Relaxed structures: P4/nmm LaOF(100) on P4mm BaTiO3(100)

2 cells of LaOF(100) on 3 of BaTiO3(100), with [010] along [001]; the film is strained by +2.9% and −0.5% in the plane and −0.7% along its normal. The learned potential PET-MAD placed the film on the substrate, for up to three pairs of terminations. DFT then relaxed up to 6 Å on each side of the interface, with the rest of the substrate held and the rest of the film rigid, and the same atoms of each slab alone.

The interface (15 Ba, 18 F, 18 La, 63 O and 15 Ti atoms), relaxed in r2SCAN+rVV10:
129
Lattice="0 4.0379 0 -11.9285 0 0 0 0 50.4" pbc="T T F"
O -9.947 1.968 7.216
O -5.971 1.968 7.216
O -1.995 1.968 7.216
Ba -11.919 0.02 7.261
Ba -7.943 0.02 7.261
Ba -3.966 0.02 7.261
O -7.961 1.98 9.127
O -3.985 1.98 9.127
O -0.009 1.98 9.127
Ti -9.925 2.074 9.109
Ti -5.949 2.074 9.109
Ti -1.972 2.074 9.109
O -9.943 3.969 9.119
O -5.966 3.969 9.119
O -1.99 3.969 9.119
Ba -11.925 0.014 11.167
Ba -7.949 0.014 11.167
Ba -3.973 0.014 11.167
O -9.943 1.972 11.156
O -5.966 1.972 11.156
O -1.99 1.972 11.156
O -7.952 1.974 13.127
O -3.976 1.974 13.127
O 0 1.974 13.127
Ti -9.94 2.087 13.127
Ti -5.964 2.087 13.127
Ti -1.988 2.087 13.127
O -9.94 3.953 13.127
O -5.964 3.953 13.127
O -1.988 3.953 13.127
Ba -7.952 0.013 15.115
Ba -3.976 0.013 15.115
Ba 0 0.013 15.115
O -9.94 1.974 15.115
O -5.964 1.974 15.115
O -1.988 1.974 15.115
O -7.952 1.974 17.103
O -3.976 1.974 17.103
O 0 1.974 17.103
Ti -9.94 2.087 17.103
Ti -5.964 2.087 17.103
Ti -1.988 2.087 17.103
O -9.94 3.953 17.103
O -5.964 3.953 17.103
O -1.988 3.953 17.103
Ba -7.952 0.013 19.091
Ba -3.976 0.013 19.091
Ba 0 0.013 19.091
O -9.94 1.974 19.091
O -5.964 1.974 19.091
O -1.988 1.974 19.091
Ti -6.018 2.1 21.031
O -11.893 1.966 21.088
O -7.914 1.973 21.081
O -3.943 1.974 21.075
Ti -10.02 2.091 21.113
Ti -2.023 2.094 21.103
O -9.941 3.946 21.097
O -5.955 3.949 21.066
O -1.963 3.947 21.086
Ba -8.011 0.011 23.035
Ba -3.963 0.012 23.028
O -5.941 1.976 23.03
O -9.958 1.979 23.112
O -1.942 1.971 23.054
Ba -0.021 0.009 23.16
O -4.014 1.97 24.915
Ti -5.95 2.097 24.896
O -7.826 1.952 24.994
O -5.985 3.947 25.039
Ti -2.228 2.055 25.118
O -1.94 3.965 25.076
Ti -10.002 2.062 25.195
O -9.824 3.96 25.178
O -11.826 1.966 25.344
La -7.814 4.024 26.777
O -2.179 1.977 26.942
O -9.374 1.973 27.003
F -6.131 1.968 26.999
La -0.702 4.019 27.231
F -0.004 1.997 28.367
La -3.54 1.986 29.04
O -8.253 4.012 29.041
O -2.208 4.007 29.017
F -5.079 4.005 29.2
La -9.646 1.993 29.358
F -11.04 4.013 29.488
F -5.234 1.988 31.131
O -2.331 1.988 31.075
La -6.882 4.009 31.094
La -1.015 4.007 31.132
O -8.166 1.991 31.163
F -11.277 1.99 31.308
La -9.499 1.982 33.163
La -3.535 1.982 33.163
F -11.2 4.009 33.165
O -8.217 4.012 33.164
F -5.235 4.009 33.165
O -2.253 4.012 33.164
F -11.204 1.993 35.179
O -8.221 1.996 35.179
F -5.239 1.993 35.179
O -2.256 1.996 35.179
La -6.935 4.025 35.179
La -0.971 4.025 35.179
La -9.499 1.982 37.193
La -3.535 1.982 37.193
F -11.2 4.009 37.195
O -8.217 4.012 37.194
F -5.235 4.009 37.195
O -2.253 4.012 37.194
F -11.193 1.988 39.215
O -8.216 1.99 39.215
F -5.229 1.988 39.215
O -2.251 1.99 39.215
La -6.926 4.008 39.171
La -0.962 4.008 39.171
F -11.17 4.008 41.217
O -8.153 4.008 41.239
F -5.206 4.008 41.217
O -2.188 4.008 41.239
La -9.444 1.991 41.333
La -3.48 1.991 41.333
La -6.85 4.01 43.111
La -0.886 4.01 43.111
F -11.166 1.987 43.171
O -8.005 1.987 43.208
F -5.202 1.987 43.171
O -2.041 1.987 43.208

The strained slab of P4/nmm LaOF(100) alone (18 F, 18 La and 18 O atoms), relaxed in r2SCAN+rVV10:
54
Lattice="0 4.0379 0 -11.9285 0 0 0 0 30.24" pbc="T T F"
F -11.191 1.989 7.148
O -8.008 1.989 7.093
F -5.227 1.989 7.148
O -2.043 1.989 7.093
La -6.85 4.008 7.221
La -0.886 4.008 7.221
La -9.449 1.989 8.974
La -3.485 1.989 8.974
F -11.17 4.008 9.094
O -8.165 4.008 9.067
F -5.205 4.008 9.094
O -2.201 4.008 9.067
F -11.189 1.988 11.091
O -8.204 1.989 11.083
F -5.225 1.988 11.091
O -2.24 1.989 11.083
La -6.914 4.008 11.125
La -0.95 4.008 11.125
La -9.497 1.982 13.103
La -3.533 1.982 13.103
F -11.197 4.009 13.105
O -8.215 4.012 13.104
F -5.233 4.009 13.105
O -2.251 4.012 13.104
F -11.201 1.993 15.119
O -8.218 1.996 15.119
F -5.237 1.993 15.119
O -2.254 1.996 15.119
La -6.933 4.024 15.119
La -0.968 4.024 15.119
La -9.497 1.982 17.133
La -3.533 1.982 17.133
F -11.197 4.009 17.135
O -8.215 4.012 17.134
F -5.233 4.009 17.135
O -2.251 4.012 17.134
La -6.924 4.008 19.111
La -0.959 4.008 19.111
F -11.19 1.988 19.155
O -8.213 1.99 19.155
F -5.226 1.988 19.155
O -2.249 1.99 19.155
F -11.167 4.008 21.157
O -8.15 4.008 21.179
F -5.203 4.008 21.157
O -2.186 4.008 21.179
La -9.442 1.991 21.273
La -3.477 1.991 21.273
F -11.164 1.987 23.111
O -8.003 1.987 23.148
F -5.199 1.987 23.111
O -2.038 1.987 23.148
La -6.848 4.01 23.051
La -0.883 4.01 23.051

The interface (15 Ba, 18 F, 18 La, 63 O and 15 Ti atoms), relaxed in r2SCAN+rVV10:
129
Lattice="0 4.0379 0 -11.9285 0 0 0 0 50.4" pbc="T T F"
O -11.832 1.929 6.969
O -7.856 1.929 6.969
O -3.88 1.929 6.969
O -9.893 3.887 6.991
O -5.917 3.887 6.991
O -1.941 3.887 6.991
Ti -10.016 2.096 7.101
Ti -6.04 2.096 7.101
Ti -2.064 2.096 7.101
Ba -7.971 0.009 8.902
Ba -3.995 0.009 8.902
Ba -0.019 0.009 8.902
O -9.918 1.966 8.981
O -5.942 1.966 8.981
O -1.965 1.966 8.981
O -11.88 1.962 10.969
O -7.904 1.962 10.969
O -3.928 1.962 10.969
Ti -10.009 2.101 10.987
Ti -6.033 2.101 10.987
Ti -2.057 2.101 10.987
O -9.921 3.935 10.971
O -5.945 3.935 10.971
O -1.969 3.935 10.971
Ba -7.952 0.013 12.955
Ba -3.976 0.013 12.955
Ba 0 0.013 12.955
O -9.94 1.974 12.955
O -5.964 1.974 12.955
O -1.988 1.974 12.955
O -7.952 1.974 14.943
O -3.976 1.974 14.943
O 0 1.974 14.943
Ti -9.94 2.087 14.943
Ti -5.964 2.087 14.943
Ti -1.988 2.087 14.943
O -9.94 3.953 14.943
O -5.964 3.953 14.943
O -1.988 3.953 14.943
Ba -7.952 0.013 16.931
Ba -3.976 0.013 16.931
Ba 0 0.013 16.931
O -9.94 1.974 16.931
O -5.964 1.974 16.931
O -1.988 1.974 16.931
O -7.952 1.974 18.919
O -3.976 1.974 18.919
O 0 1.974 18.919
Ti -9.94 2.087 18.919
Ti -5.964 2.087 18.919
Ti -1.988 2.087 18.919
O -9.94 3.953 18.919
O -5.964 3.953 18.919
O -1.988 3.953 18.919
O -1.995 1.963 20.843
Ba -11.892 0.01 20.876
Ba -7.954 0.016 20.93
Ba -3.989 0.01 20.861
O -9.905 1.98 20.942
O -6.012 1.978 20.929
O -4.018 1.983 22.834
Ti -1.944 2.055 22.837
O -2.004 3.978 22.784
O -0.009 1.984 22.855
Ti -5.926 2.09 22.949
Ti -9.89 2.098 23.001
O -9.928 3.947 22.986
O -5.98 3.955 22.955
O -7.971 1.967 23.063
O -2.034 1.984 24.697
Ba -3.852 4.036 24.683
Ba -0.123 4.037 24.707
O -5.819 1.984 24.943
Ba -7.859 0.013 25.022
O -10.085 1.98 24.994
O -6.29 4.023 27.345
O -0.068 4.024 27.345
La -5.108 2.005 27.404
F -9.184 4.022 27.426
F -3.421 4.022 27.353
La -10.772 2.005 27.461
La -1.571 4.024 29.216
F -3.323 2.004 29.312
O -0.313 2.005 29.331
F -9.245 2.003 29.4
O -6.302 2.004 29.374
La -7.555 4.023 29.371
O -0.347 4.024 31.343
La -11.001 2.005 31.377
La -4.97 2.004 31.383
F -9.28 4.023 31.37
O -6.259 4.023 31.378
F -3.298 4.023 31.35
F -9.278 2.003 33.379
O -6.296 2.001 33.378
F -3.314 2.003 33.379
O -0.332 2.001 33.378
La -7.578 4.03 33.377
La -1.614 4.03 33.377
La -10.978 1.988 35.393
La -5.014 1.988 35.393
F -9.283 4.019 35.393
O -6.3 4.016 35.393
F -3.318 4.019 35.393
O -0.335 4.016 35.393
F -9.278 2.003 37.409
O -6.296 2.001 37.408
F -3.314 2.003 37.409
O -0.332 2.001 37.408
La -7.578 4.03 37.407
La -1.614 4.03 37.407
La -10.969 2.004 39.385
La -5.005 2.004 39.385
F -9.272 4.024 39.429
O -6.295 4.022 39.429
F -3.308 4.024 39.429
O -0.33 4.022 39.429
F -9.249 2.005 41.431
F -3.285 2.005 41.431
O -6.232 2.004 41.453
O -0.267 2.004 41.453
La -7.523 4.021 41.547
La -1.559 4.021 41.547
La -10.893 2.003 43.325
La -4.929 2.003 43.325
F -9.245 4.025 43.385
O -6.084 4.025 43.422
F -3.281 4.025 43.385
O -0.12 4.025 43.422
